Relaxed structures from a DFT study of these cases:
- the reaction MoCl5 → MoCl4* + Cl* at a full inhibitor layer of bis(dimethylamino)dimethylsilane (bound by SiMe2(NMe2)2 + H* → SiC4H12N* + C2H7N; 2.3 per nm²), less one molecule per cell, on hydroxylated monoclinic ZrO2(-111), with 4.5 bridging OH per nm²
- MoCl5 adsorbed on a full inhibitor layer of bis(dimethylamino)dimethylsilane (bound by SiMe2(NMe2)2 + H* → SiC4H12N* + C2H7N; 2.3 per nm²), less one molecule per cell, on hydroxylated monoclinic ZrO2(-111), with 4.5 bridging OH per nm²
- the reaction O-H* + MoCl5 → O-MoCl4* + HCl at a full inhibitor layer of bis(dimethylamino)dimethylsilane (bound by SiMe2(NMe2)2 + H* → SiC4H12N* + C2H7N; 2.3 per nm²), less one molecule per cell, on hydroxylated monoclinic ZrO2(-111), with 4.5 bridging OH per nm²
- the reaction O-H* + MoCl5 → O-MoCl4* + HCl at a full inhibitor layer of bis(dimethylamino)dimethylsilane (bound by SiMe2(NMe2)2 + H* → SiC4H12N* + C2H7N; 2.3 per nm²) on hydroxylated monoclinic ZrO2(-111), with 4.5 bridging OH per nm²
- MoCl5 adsorbed on a full inhibitor layer of bis(dimethylamino)dimethylsilane (bound by SiMe2(NMe2)2 + H* → SiC4H12N* + C2H7N; 2.3 per nm²) on hydroxylated monoclinic ZrO2(-111), with 4.5 bridging OH per nm²
- the reaction MoCl5 → MoCl4* + Cl* at a full inhibitor layer of bis(dimethylamino)dimethylsilane (bound by SiMe2(NMe2)2 + H* → SiC4H12N* + C2H7N; 2.3 per nm²) on hydroxylated monoclinic ZrO2(-111), with 4.5 bridging OH per nm²

They can include metastable forms and reference structures, such as a clean host or a free molecule. Learned potentials proposed many of the starting structures, and made any amorphous part.

A slab (C12Cl5H45MoN3O78Si3Zr36, net moment 1 μB), relaxed in r2SCAN+rVV10 with the first 45 atoms held:
183
Lattice="11.9703 0 0 -4.9808 11.1149 0 0 0 30" pbc="T T F"
H 0.136 2.003 6.001
H 6.455 5.707 6.001
H 0.808 9.414 6
H 7.439 2.711 6.131
H 1.79 6.416 6.131
H -3.862 10.115 6.135
O -0.314 2.757 6.399
O 6.005 6.461 6.4
O 0.357 10.167 6.4
O 7.946 3.331 6.665
O 2.297 7.037 6.664
O -3.355 10.739 6.665
O 10.665 0.424 7.316
O 5.014 4.129 7.315
O -0.636 7.834 7.316
O 4.149 0.677 7.63
O 8.146 0.699 7.563
Zr 9.684 2.355 7.648
O -1.501 4.382 7.631
O 2.496 4.404 7.561
Zr 4.033 6.059 7.648
O -3.155 8.109 7.562
O 4.819 8.087 7.63
Zr -1.617 9.764 7.648
Zr 3.741 2.632 8.046
Zr -1.91 6.337 8.046
Zr 4.411 10.042 8.046
Zr 6.226 0.108 8.101
Zr 0.575 3.813 8.1
Zr 6.894 7.518 8.101
O 1.751 2.014 8.175
O 8.07 5.719 8.178
O 2.42 9.424 8.178
Zr 0.501 0.4 8.405
Zr 6.821 4.106 8.405
Zr 1.17 7.811 8.405
O 5.89 2.14 8.743
O 0.24 5.845 8.743
O 6.559 9.55 8.743
O -0.659 2.231 9.026
O 5.661 5.936 9.027
O 0.01 9.641 9.027
O 8.57 3.07 9.241
O 2.919 6.775 9.241
O -2.731 10.48 9.241
O 3.789 2.992 9.989
O -1.861 6.696 9.989
O 4.458 10.402 9.989
O 6.674 0.177 10.312
O 1.024 3.881 10.312
O 7.343 7.586 10.311
O 0.248 0.315 10.539
O 6.567 4.019 10.539
O 0.917 7.724 10.54
Zr 5.557 2.027 10.85
Zr -0.094 5.732 10.85
Zr 6.225 9.438 10.85
O 4.254 0.467 11.097
O -1.396 4.171 11.1
O 4.924 7.877 11.099
Zr -0.269 2.323 11.164
Zr 6.051 6.027 11.16
Zr 0.4 9.733 11.163
Zr 8.617 3.536 11.271
Zr 2.967 7.242 11.27
Zr -2.683 10.947 11.27
O 9.733 1.735 11.389
O 4.083 5.439 11.388
O -1.567 9.144 11.39
Zr 8.428 0.161 11.577
Zr 2.778 3.864 11.576
Zr -2.872 7.569 11.575
O 1.804 1.85 11.897
O 8.122 5.553 11.896
O 2.473 9.259 11.897
O 7.296 1.984 12.078
O 1.646 5.688 12.077
O -4.003 9.394 12.076
O 4.588 2.997 12.43
O -1.063 6.701 12.427
O 5.257 10.41 12.426
O -0.233 2.693 13.189
O 6.083 6.395 13.186
O 0.437 10.109 13.187
O 8.901 3.613 13.502
O 3.254 7.318 13.498
O -2.396 11.027 13.499
O 8.103 0.025 13.673
O 2.455 3.73 13.674
O -3.199 7.431 13.669
Zr 1.502 1.746 14.047
Zr 7.82 5.449 14.047
Zr 2.17 9.157 14.044
Zr 7.704 1.993 14.368
Zr 4.571 3.275 14.387
Zr 2.053 5.701 14.358
Zr -1.081 6.981 14.384
Zr -3.596 9.402 14.356
Zr 5.241 10.688 14.383
O 5.701 1.443 14.494
O 0.052 5.149 14.493
O 6.37 8.853 14.481
O 0.284 0.143 14.565
O 6.599 3.849 14.57
O 0.95 7.557 14.556
Zr 5.03 7.276 14.747
O 9.817 1.599 14.823
Zr -1.294 3.57 14.758
O 4.165 5.306 14.836
O -1.484 9.009 14.814
Zr -0.625 10.979 14.755
O 3.305 1.751 15.123
O -2.346 5.454 15.114
O 3.975 9.16 15.11
O 0.493 2.733 15.727
O 6.811 6.442 15.724
O 1.16 10.143 15.728
H 1.017 3.452 16.121
H 7.339 7.166 16.107
H 1.684 10.865 16.119
O 7.705 1.559 16.397
O 2.05 5.285 16.391
O -3.602 8.931 16.375
H 11.133 0.678 16.831
H -0.164 8.079 16.816
H 1.45 0.474 16.944
H 5.455 4.387 16.857
H 7.797 4.211 16.981
H -1.424 6.822 17.023
H 2.135 7.945 16.996
H 4.87 10.555 17.014
H 4.173 3.162 17.104
N 9.708 3.312 17.233
N 4.044 7.047 17.245
N -1.624 10.697 17.234
H 3.436 9.075 17.347
C 10.261 0.377 17.416
H 2.726 1.6 17.396
H 9.091 5.338 17.373
C -1.03 7.773 17.408
Si -2.39 9.068 17.444
Si 8.925 1.696 17.457
C 4.59 4.112 17.465
Si 3.258 5.435 17.457
C 2.334 0.599 17.569
C 8.7 4.343 17.579
C 3.044 8.088 17.58
H 4.98 0.756 17.926
H -0.604 4.461 17.894
H 5.711 8.195 17.873
H -0.374 2.711 17.998
H 5.938 6.448 17.986
H 0.272 10.126 17.994
C -1.1 3.512 18.128
C 5.216 7.25 18.122
C -0.474 10.905 18.139
H 10.606 0.127 18.424
H -0.68 7.544 18.419
H 4.948 3.91 18.479
H 2.032 0.512 18.621
H 8.431 4.282 18.641
H 2.788 8.05 18.646
C 2.451 5.387 19.147
C -3.163 8.959 19.141
C 8.168 1.622 19.168
H -1.41 3.549 19.181
H 1.611 6.079 19.228
H 4.917 7.3 19.177
H -4.047 9.592 19.237
H -0.792 10.914 19.191
H 7.286 2.26 19.256
H 2.047 4.377 19.27
H -3.486 7.924 19.298
H 7.844 0.593 19.356
H 8.87 1.887 19.963
H 3.142 5.568 19.975
H -2.478 9.206 19.955
Cl 3.419 2.399 20.792
Cl -0.09 0.838 20.958
Cl 0.639 3.86 21.646
Mo 1.645 1.812 22
Cl -2.437 10.833 22.394
Cl 1.52 2.149 24.205

A slab (C12Cl5H45MoN3O78Si3Zr36, net moment 1 μB), relaxed in r2SCAN+rVV10 with the first 45 atoms held:
183
Lattice="11.9703 0 0 -4.9808 11.1149 0 0 0 30" pbc="T T F"
H 0.136 2.003 6.001
H 6.455 5.707 6.001
H 0.808 9.414 6
H 7.439 2.711 6.131
H 1.79 6.416 6.131
H -3.862 10.115 6.135
O -0.314 2.757 6.399
O 6.005 6.461 6.4
O 0.357 10.167 6.4
O 7.946 3.331 6.665
O 2.297 7.037 6.664
O -3.355 10.739 6.665
O 10.665 0.424 7.316
O 5.014 4.129 7.315
O -0.636 7.834 7.316
O 4.149 0.677 7.63
O 8.146 0.699 7.563
Zr 9.684 2.355 7.648
O -1.501 4.382 7.631
O 2.496 4.404 7.561
Zr 4.033 6.059 7.648
O -3.155 8.109 7.562
O 4.819 8.087 7.63
Zr -1.617 9.764 7.648
Zr 3.741 2.632 8.046
Zr -1.91 6.337 8.046
Zr 4.411 10.042 8.046
Zr 6.226 0.108 8.101
Zr 0.575 3.813 8.1
Zr 6.894 7.518 8.101
O 1.751 2.014 8.175
O 8.07 5.719 8.178
O 2.42 9.424 8.178
Zr 0.501 0.4 8.405
Zr 6.821 4.106 8.405
Zr 1.17 7.811 8.405
O 5.89 2.14 8.743
O 0.24 5.845 8.743
O 6.559 9.55 8.743
O -0.659 2.231 9.026
O 5.661 5.936 9.027
O 0.01 9.641 9.027
O 8.57 3.07 9.241
O 2.919 6.775 9.241
O -2.731 10.48 9.241
O 3.789 2.992 9.989
O -1.861 6.698 9.988
O 4.458 10.402 9.989
O 6.674 0.176 10.312
O 1.024 3.881 10.311
O 7.343 7.587 10.311
O 0.248 0.314 10.539
O 6.568 4.019 10.539
O 0.917 7.724 10.539
Zr -0.094 5.732 10.85
Zr 5.556 2.028 10.85
Zr 6.225 9.438 10.851
O 4.254 0.466 11.098
O -1.397 4.172 11.097
O 4.923 7.876 11.099
Zr -0.269 2.323 11.161
Zr 6.05 6.028 11.163
Zr 0.4 9.733 11.161
Zr 8.617 3.537 11.27
Zr 2.966 7.241 11.272
Zr -2.684 10.946 11.27
O 9.733 1.734 11.389
O 4.083 5.439 11.389
O -1.567 9.144 11.389
Zr 8.428 0.16 11.578
Zr 2.778 3.865 11.577
Zr -2.873 7.57 11.575
O 1.805 1.849 11.896
O 8.123 5.556 11.895
O 2.472 9.259 11.898
O 7.297 1.984 12.078
O 1.646 5.689 12.077
O -4.004 9.394 12.077
O 4.588 2.997 12.429
O -1.063 6.703 12.428
O 5.256 10.406 12.429
O -0.232 2.697 13.184
O 6.085 6.398 13.187
O 0.434 10.105 13.187
O 8.902 3.618 13.497
O 3.253 7.317 13.501
O -2.395 11.022 13.498
O 8.102 0.023 13.674
O 2.454 3.729 13.674
O -3.195 7.436 13.671
Zr 1.502 1.745 14.043
Zr 7.821 5.451 14.044
Zr 2.171 9.154 14.047
Zr 7.703 1.995 14.362
Zr 4.571 3.277 14.386
Zr 2.055 5.699 14.366
Zr -1.079 6.982 14.384
Zr -3.599 9.403 14.362
Zr 5.239 10.686 14.387
O 5.702 1.444 14.493
O 0.052 5.15 14.49
O 6.37 8.854 14.491
O 0.281 0.145 14.556
O 6.602 3.85 14.565
O 0.95 7.556 14.563
Zr -1.293 3.573 14.747
Zr -0.622 10.98 14.748
O 9.816 1.605 14.809
O 4.166 5.303 14.826
Zr 5.027 7.273 14.756
O -1.484 9.012 14.831
O 3.304 1.748 15.116
O -2.345 5.456 15.114
O 3.973 9.157 15.115
O 0.491 2.732 15.72
O 6.816 6.44 15.722
O 1.159 10.142 15.728
H 1.015 3.45 16.118
H 7.342 7.163 16.111
H 1.687 10.863 16.116
O 7.711 1.549 16.391
O 2.049 5.275 16.395
O -3.602 8.954 16.389
H 11.139 0.686 16.761
H 5.463 4.365 16.838
H -0.178 8.088 16.843
H 1.446 0.493 16.98
H 4.172 3.141 17.046
H 7.781 4.19 16.968
H 2.164 7.945 17.006
H 4.895 10.546 16.997
H -1.45 6.845 17.051
N 9.699 3.311 17.223
N 4.063 7.015 17.237
N -1.624 10.721 17.249
C 10.288 0.379 17.373
H 2.735 1.628 17.373
Si 8.94 1.68 17.44
C 4.592 4.079 17.433
H 9.063 5.329 17.364
C -1.046 7.791 17.437
H 3.479 9.049 17.394
Si 3.262 5.406 17.461
Si -2.395 9.096 17.461
C 2.346 0.633 17.58
C 8.681 4.33 17.567
C 3.074 8.059 17.597
H 5.013 0.771 17.876
H -0.62 4.483 17.855
H 5.727 8.148 17.905
H -0.373 2.735 17.974
H 5.959 6.397 17.961
H 0.273 10.14 17.996
C -1.104 3.53 18.102
C 5.234 7.193 18.121
C -0.456 10.937 18.126
H 10.666 0.149 18.372
H 4.94 3.843 18.443
H -0.697 7.562 18.448
H 2.069 0.578 18.642
H 8.41 4.265 18.629
H 2.812 7.995 18.661
C 8.203 1.589 19.16
H -1.405 3.573 19.158
C 2.491 5.345 19.166
H 1.611 5.986 19.239
H 4.934 7.205 19.178
C -3.174 9.031 19.161
H -4.045 9.685 19.23
H -0.758 10.988 19.181
H 7.883 0.558 19.341
H 7.324 2.228 19.269
H -3.517 8.008 19.349
H 2.162 4.318 19.36
H 8.921 1.844 19.944
H 3.184 5.615 19.967
H -2.481 9.293 19.964
Cl 0.058 1.204 20.631
Cl 5.163 9.719 20.704
Mo 6.198 10.924 22.284
Cl -3.69 10.328 22.827
Cl 10.103 1.525 23.212
Cl 5.364 9.482 23.881

A slab (C12Cl5H45MoN3O78Si3Zr36, net moment 1 μB), relaxed in r2SCAN+rVV10 with the first 45 atoms held:
183
Lattice="11.9703 0 0 -4.9808 11.1149 0 0 0 30" pbc="T T F"
H 0.136 2.003 6.001
H 6.455 5.707 6.001
H 0.808 9.414 6
H 7.439 2.711 6.131
H 1.79 6.416 6.131
H -3.862 10.115 6.135
O -0.314 2.757 6.399
O 6.005 6.461 6.4
O 0.357 10.167 6.4
O 7.946 3.331 6.665
O 2.297 7.037 6.664
O -3.355 10.739 6.665
O 10.665 0.424 7.316
O 5.014 4.129 7.315
O -0.636 7.834 7.316
O 4.149 0.677 7.63
O 8.146 0.699 7.563
Zr 9.684 2.355 7.648
O -1.501 4.382 7.631
O 2.496 4.404 7.561
Zr 4.033 6.059 7.648
O -3.155 8.109 7.562
O 4.819 8.087 7.63
Zr -1.617 9.764 7.648
Zr 3.741 2.632 8.046
Zr -1.91 6.337 8.046
Zr 4.411 10.042 8.046
Zr 6.226 0.108 8.101
Zr 0.575 3.813 8.1
Zr 6.894 7.518 8.101
O 1.751 2.014 8.175
O 8.07 5.719 8.178
O 2.42 9.424 8.178
Zr 0.501 0.4 8.405
Zr 6.821 4.106 8.405
Zr 1.17 7.811 8.405
O 5.89 2.14 8.743
O 0.24 5.845 8.743
O 6.559 9.55 8.743
O -0.659 2.231 9.026
O 5.661 5.936 9.027
O 0.01 9.641 9.027
O 8.57 3.07 9.241
O 2.919 6.775 9.241
O -2.731 10.48 9.241
O 3.789 2.992 9.989
O -1.861 6.697 9.989
O 4.458 10.401 9.989
O 6.674 0.176 10.311
O 1.024 3.881 10.311
O 7.343 7.587 10.312
O 0.248 0.314 10.539
O 6.568 4.02 10.539
O 0.917 7.724 10.538
Zr 5.556 2.028 10.851
Zr -0.094 5.732 10.85
Zr 6.225 9.438 10.851
O 4.254 0.467 11.097
O -1.396 4.172 11.1
O 4.923 7.877 11.1
Zr -0.269 2.323 11.164
Zr 6.051 6.028 11.163
Zr 0.4 9.732 11.156
Zr 8.617 3.537 11.271
Zr 2.967 7.241 11.271
Zr -2.684 10.947 11.27
O 9.733 1.735 11.388
O 4.083 5.439 11.389
O -1.567 9.144 11.388
Zr 8.428 0.161 11.577
Zr 2.778 3.864 11.577
Zr -2.873 7.57 11.576
O 1.804 1.849 11.897
O 8.124 5.555 11.897
O 2.471 9.258 11.898
O 7.297 1.984 12.077
O 1.647 5.688 12.076
O -4.004 9.394 12.078
O 4.587 2.997 12.429
O -1.062 6.704 12.427
O 5.257 10.409 12.428
O -0.234 2.691 13.189
O 6.086 6.398 13.188
O 0.436 10.108 13.182
O 8.903 3.615 13.501
O 3.253 7.318 13.5
O -2.398 11.023 13.496
O 8.101 0.023 13.672
O 2.453 3.727 13.674
O -3.194 7.436 13.672
Zr 1.501 1.745 14.047
Zr 7.82 5.45 14.047
Zr 2.173 9.155 14.046
Zr 7.705 1.994 14.365
Zr 4.57 3.276 14.387
Zr 2.053 5.699 14.361
Zr -1.08 6.982 14.385
Zr -3.6 9.402 14.364
Zr 5.24 10.688 14.386
O 5.702 1.443 14.484
O 0.049 5.15 14.487
O 6.37 8.853 14.487
O 0.284 0.143 14.567
O 6.6 3.849 14.566
O 0.949 7.558 14.559
Zr -0.619 10.978 14.733
O 9.817 1.599 14.817
Zr -1.295 3.571 14.757
O 4.166 5.303 14.825
Zr 5.027 7.274 14.756
O -1.485 9.017 14.836
O 3.306 1.744 15.12
O -2.345 5.457 15.114
O 3.974 9.16 15.112
O 0.494 2.735 15.724
O 6.813 6.44 15.724
O 1.154 10.146 15.726
H 1.017 3.456 16.119
H 7.338 7.163 16.114
H 1.681 10.87 16.112
O 7.702 1.55 16.391
O 2.047 5.279 16.387
O -3.609 8.934 16.39
H 11.129 0.679 16.823
H 5.459 4.37 16.848
H -0.184 8.098 16.848
H 1.425 0.477 16.984
H 7.781 4.204 16.967
H 2.142 7.934 16.984
H 4.873 10.551 17.027
H 4.167 3.149 17.069
H -1.437 6.836 17.054
N 9.695 3.313 17.219
N 4.05 7.03 17.23
N -1.655 10.706 17.282
C 10.262 0.379 17.416
H 2.712 1.614 17.387
C 4.587 4.092 17.445
H 9.07 5.335 17.36
C -1.047 7.787 17.442
H 3.442 9.058 17.359
Si 8.92 1.692 17.452
Si 3.259 5.42 17.453
Si -2.414 9.073 17.474
C 2.319 0.619 17.591
C 8.683 4.339 17.565
C 3.049 8.068 17.575
H 4.971 0.773 17.896
H -0.626 4.475 17.879
H 5.711 8.175 17.888
H -0.383 2.725 17.984
H 5.94 6.426 17.983
H 0.259 10.142 17.988
C -1.114 3.521 18.112
C 5.215 7.225 18.121
C -0.479 10.927 18.138
H 10.613 0.146 18.425
H 4.934 3.871 18.459
H -0.694 7.559 18.453
H 8.414 4.275 18.627
H 2.787 8.015 18.639
H 2.027 0.572 18.653
C 2.451 5.35 19.139
C 8.166 1.621 19.164
H -1.424 3.553 19.164
H 2.015 4.349 19.229
H 1.627 6.059 19.236
H 4.906 7.261 19.174
C -3.196 8.985 19.169
H -4.088 9.609 19.244
H -0.768 10.96 19.199
H 7.286 2.26 19.257
H 7.843 0.592 19.352
H -3.504 7.95 19.354
H 8.873 1.882 19.956
H 3.134 5.487 19.981
H -2.515 9.267 19.977
Cl 0.321 1.149 20.684
Cl 3.386 2.136 20.755
Cl 0.087 4.173 21.702
Mo 1.599 2.552 22.032
Cl 2.832 3.991 23.351
Cl 1.198 1.243 23.79

A slab (C12Cl5H45MoN3O78Si3Zr36, net moment 1 μB), relaxed in r2SCAN+rVV10 with the first 45 atoms held:
183
Lattice="11.9703 0 0 -4.9808 11.1149 0 0 0 30" pbc="T T F"
H 0.136 2.003 6.001
H 6.455 5.707 6.001
H 0.808 9.414 6
H 7.439 2.711 6.131
H 1.79 6.416 6.131
H -3.862 10.115 6.135
O -0.314 2.757 6.399
O 6.005 6.461 6.4
O 0.357 10.167 6.4
O 7.946 3.331 6.665
O 2.297 7.037 6.664
O -3.355 10.739 6.665
O 10.665 0.424 7.316
O 5.014 4.129 7.315
O -0.636 7.834 7.316
O 4.149 0.677 7.63
O 8.146 0.699 7.563
Zr 9.684 2.355 7.648
O -1.501 4.382 7.631
O 2.496 4.404 7.561
Zr 4.033 6.059 7.648
O -3.155 8.109 7.562
O 4.819 8.087 7.63
Zr -1.617 9.764 7.648
Zr 3.741 2.632 8.046
Zr -1.91 6.337 8.046
Zr 4.411 10.042 8.046
Zr 6.226 0.108 8.101
Zr 0.575 3.813 8.1
Zr 6.894 7.518 8.101
O 1.751 2.014 8.175
O 8.07 5.719 8.178
O 2.42 9.424 8.178
Zr 0.501 0.4 8.405
Zr 6.821 4.106 8.405
Zr 1.17 7.811 8.405
O 5.89 2.14 8.743
O 0.24 5.845 8.743
O 6.559 9.55 8.743
O -0.659 2.231 9.026
O 5.661 5.936 9.027
O 0.01 9.641 9.027
O 8.57 3.07 9.241
O 2.919 6.775 9.241
O -2.731 10.48 9.241
O 3.792 3.011 9.986
O -1.863 6.7 9.993
O 4.472 10.428 9.982
O 6.674 0.177 10.315
O 1.024 3.889 10.307
O 7.351 7.59 10.308
O 0.247 0.317 10.548
O 6.573 4.025 10.533
O 0.912 7.723 10.54
Zr 5.552 2.031 10.848
Zr 6.225 9.439 10.85
Zr -0.093 5.735 10.852
O 4.915 7.869 11.04
O 4.257 0.47 11.083
O -1.404 4.172 11.072
Zr 6.053 6.029 11.118
Zr -0.263 2.328 11.176
Zr 0.392 9.735 11.176
Zr 8.626 3.534 11.268
Zr 2.96 7.243 11.271
Zr -2.683 10.963 11.273
O 9.749 1.722 11.436
O 4.098 5.447 11.41
O -1.576 9.146 11.383
Zr 8.423 0.148 11.571
Zr 2.769 3.881 11.58
Zr -2.87 7.577 11.586
O 1.814 1.875 11.894
O 8.125 5.553 11.903
O 2.464 9.262 11.888
O 7.299 1.992 12.07
O 1.64 5.69 12.086
O -4.001 9.396 12.084
O 4.581 3.01 12.418
O -1.06 6.704 12.443
O 5.179 10.271 12.436
O 6.158 6.543 13.132
O -0.2 2.821 13.173
O 0.404 10.052 13.213
O 8.919 3.634 13.505
O 3.253 7.301 13.475
O -2.307 11.043 13.457
O 8.101 0.036 13.669
O 2.475 3.767 13.691
O -3.184 7.482 13.698
Zr 1.514 1.75 14.044
Zr 7.862 5.466 14.041
Zr 2.177 9.152 14.037
O 0.192 0.208 14.053
Zr 7.695 2.007 14.345
Zr -3.555 9.519 14.326
Zr 4.57 3.294 14.368
Zr 2.071 5.701 14.44
Zr -1.063 7.007 14.398
Zr 5.237 10.723 14.374
O 5.688 1.458 14.464
O 6.596 3.881 14.496
O 0.064 5.168 14.574
Zr 5.093 7.308 14.618
O 0.978 7.547 14.62
Zr -1.283 3.581 14.748
O 9.813 1.606 14.815
O 6.481 8.938 14.77
Zr -0.614 10.993 14.828
O 4.196 5.364 14.877
O -1.505 8.976 14.979
O 3.312 1.786 15.099
O -2.342 5.487 15.119
O 4.001 9.124 15.073
O 0.474 2.669 15.725
O 6.74 6.38 15.724
O 1.249 10.167 15.675
H 1.019 3.36 16.141
O -3.307 10.58 16.096
H 1.76 10.888 16.082
H 7.256 7.011 16.238
O 7.631 1.597 16.366
O 2.04 5.205 16.482
H 3.595 7.043 16.511
H 11.004 0.578 16.906
H 7.742 4.294 16.96
H 4.621 5.077 17.029
H 4.625 10.56 17.004
N 9.624 3.325 17.201
H 3.326 2.007 17.339
H 0.664 7.442 17.336
N 4.041 0.006 17.356
C 10.078 0.337 17.44
H 5.091 1.837 17.448
H 9.086 5.369 17.355
H -1.868 8.036 17.398
Si 8.818 1.728 17.466
C 3.846 7.442 17.5
H 4.866 7.835 17.514
Si -2.6 10.421 17.537
C 8.652 4.39 17.554
H 3.158 8.257 17.704
C 4.13 1.425 17.779
H -0.648 4.424 17.791
H 0.139 9.363 17.829
H -0.483 2.673 17.961
H -3.513 8.227 18.03
C -1.173 3.505 18.071
C 4.707 5.291 18.096
Si 2.031 5.583 18.053
C -2.495 8.632 18.06
H 1.018 10.864 18.109
C 0.042 10.382 18.178
H 5.711 5.667 18.292
C 0.76 6.917 18.292
H 10.355 0.038 18.455
H 1.105 1.195 18.521
H 1.872 3.173 18.47
N 3.696 6.332 18.469
H -0.213 6.487 18.543
H 8.385 4.336 18.616
H 4.549 4.391 18.683
C 1.464 0.226 18.868
H 4.085 1.507 18.871
H -1.462 3.6 19.126
C 1.875 4.056 19.109
H 1.002 7.646 19.063
H -2.138 8.505 19.084
C 8.048 1.746 19.166
H 7.17 2.393 19.221
H -0.252 10.383 19.237
H -4.385 10.752 19.173
H 7.731 0.734 19.432
H 0.948 4.061 19.683
Cl 6.092 7.783 19.719
H 2.076 0.388 19.759
H 2.69 3.95 19.825
H 8.751 2.063 19.942
Cl 3.061 9.144 20.077
Mo 4.084 7.124 20.687
Cl 4.917 5.026 21.225
Cl 2.012 6.377 21.296
Cl 4.743 7.99 22.672

A slab (C8Cl5H34MoN2O78Si2Zr36, net moment 1 μB), relaxed in r2SCAN+rVV10 with the first 45 atoms held:
166
Lattice="11.9703 0 0 -4.9808 11.1149 0 0 0 27.5" pbc="T T F"
H 0.136 2.003 6.001
H 6.455 5.707 6.001
H 0.808 9.414 6
H 7.439 2.711 6.131
H 1.79 6.416 6.131
H -3.862 10.115 6.135
O -0.314 2.757 6.399
O 6.005 6.461 6.4
O 0.357 10.167 6.4
O 7.946 3.331 6.665
O 2.297 7.037 6.664
O -3.355 10.739 6.665
O 10.665 0.424 7.316
O 5.014 4.129 7.315
O -0.636 7.834 7.316
O 4.149 0.677 7.63
O 8.146 0.699 7.563
Zr 9.684 2.355 7.648
O -1.501 4.382 7.631
O 2.496 4.404 7.561
Zr 4.033 6.059 7.648
O -3.155 8.109 7.562
O 4.819 8.087 7.63
Zr -1.617 9.764 7.647
Zr 3.741 2.632 8.046
Zr -1.91 6.337 8.046
Zr 4.411 10.042 8.046
Zr 6.226 0.108 8.101
Zr 0.575 3.813 8.1
Zr 6.894 7.518 8.101
O 1.751 2.014 8.175
O 8.07 5.719 8.178
O 2.42 9.424 8.178
Zr 0.501 0.4 8.405
Zr 6.821 4.106 8.405
Zr 1.17 7.811 8.405
O 5.89 2.14 8.743
O 0.24 5.845 8.743
O 6.559 9.55 8.743
O -0.659 2.231 9.026
O 5.661 5.936 9.027
O 0.01 9.641 9.027
O 8.57 3.07 9.241
O 2.919 6.775 9.241
O -2.731 10.48 9.241
O 3.792 2.998 9.979
O -1.868 6.701 9.994
O 4.465 10.395 9.993
O 6.671 0.17 10.308
O 1.019 3.879 10.307
O 7.355 7.602 10.328
O 0.252 0.301 10.547
O 6.573 4.03 10.541
O 0.91 7.728 10.536
Zr 5.558 2.034 10.845
Zr -0.103 5.733 10.854
Zr 6.225 9.437 10.855
O 4.25 0.47 11.097
O -1.397 4.165 11.095
O 4.921 7.88 11.08
Zr -0.268 2.318 11.165
Zr 6.051 6.041 11.168
Zr 0.401 9.729 11.152
Zr 8.62 3.533 11.273
Zr 2.963 7.248 11.269
Zr -2.677 10.948 11.27
O 9.736 1.721 11.382
O 4.089 5.451 11.395
O -1.578 9.142 11.394
Zr 8.429 0.154 11.574
Zr 2.775 3.877 11.554
Zr -2.856 7.556 11.606
O 1.814 1.844 11.888
O 8.123 5.564 11.914
O 2.464 9.262 11.891
O 7.299 1.977 12.052
O 1.644 5.7 12.054
O -4.013 9.387 12.149
O 4.585 3.018 12.401
O -1.076 6.68 12.441
O 5.261 10.377 12.45
O -0.236 2.667 13.183
O 6.102 6.465 13.195
O 0.413 10.095 13.175
O 8.904 3.587 13.475
O 3.249 7.325 13.49
O -2.379 11.006 13.511
O 2.441 3.753 13.629
O 8.096 0.022 13.663
O -3.143 7.462 13.744
Zr 1.505 1.762 14.039
Zr 7.812 5.439 14.048
Zr 2.151 9.15 14.039
Zr 7.718 2.003 14.34
Zr 2.047 5.701 14.342
Zr -3.644 9.435 14.336
O 5.711 1.495 14.401
Zr 4.564 3.34 14.354
O 0.035 5.113 14.445
Zr -1.069 6.857 14.444
Zr 5.223 10.692 14.407
O 0.285 0.141 14.543
O 6.597 3.864 14.508
O 0.927 7.535 14.519
O 6.409 8.875 14.635
Zr 4.42 0.008 14.696
O 9.82 1.58 14.795
Zr -1.299 3.52 14.784
O 4.159 5.33 14.782
Zr 5.004 7.272 14.782
O -1.462 9.056 14.924
O 3.32 1.829 15.044
O -2.368 5.362 15.087
O 3.969 9.146 15.086
O 0.516 2.727 15.697
O 6.765 6.365 15.731
O 1.154 10.175 15.663
H -1.275 8.915 15.872
H 1.039 3.435 16.121
H 1.643 10.811 16.209
O 7.68 1.628 16.345
O 2.013 5.179 16.324
H 7.282 6.9 16.346
O -3.501 9 16.594
H 11.038 0.516 16.849
H 5.385 4.325 16.812
H 1.965 7.852 16.894
H 4.645 10.508 16.905
H 7.896 4.253 16.998
H 4.1 3.099 17.122
N 9.764 3.247 17.203
N 3.908 7.002 17.168
Cl -1.038 7.306 17.214
Cl -1.46 11.029 17.217
H 3.238 9.01 17.294
C 10.104 0.269 17.364
Si 8.881 1.686 17.441
C 4.524 4.064 17.435
H 9.266 5.298 17.414
Si 3.176 5.367 17.447
C 2.863 8.009 17.493
C 8.814 4.326 17.585
H 5.554 8.191 17.802
H -0.504 4.302 17.904
H -0.349 2.536 17.968
H 5.779 6.445 17.993
C -1.035 3.368 18.11
C 5.055 7.251 18.067
Mo -2.753 9.023 18.184
H 4.906 3.89 18.445
H 5.402 11.05 18.365
H 2.582 7.947 18.549
H 8.556 4.251 18.646
C 8.102 1.644 19.132
C 2.361 5.324 19.121
H 4.735 7.343 19.112
H 7.261 2.334 19.219
H -1.358 3.399 19.157
H 1.453 5.929 19.15
Cl 8.151 7.262 19.202
H 7.71 0.637 19.305
H 2.078 4.29 19.341
Cl -4.084 10.542 19.26
Cl -1.072 9.168 19.786
H 8.809 1.854 19.938
H 3.021 5.651 19.929
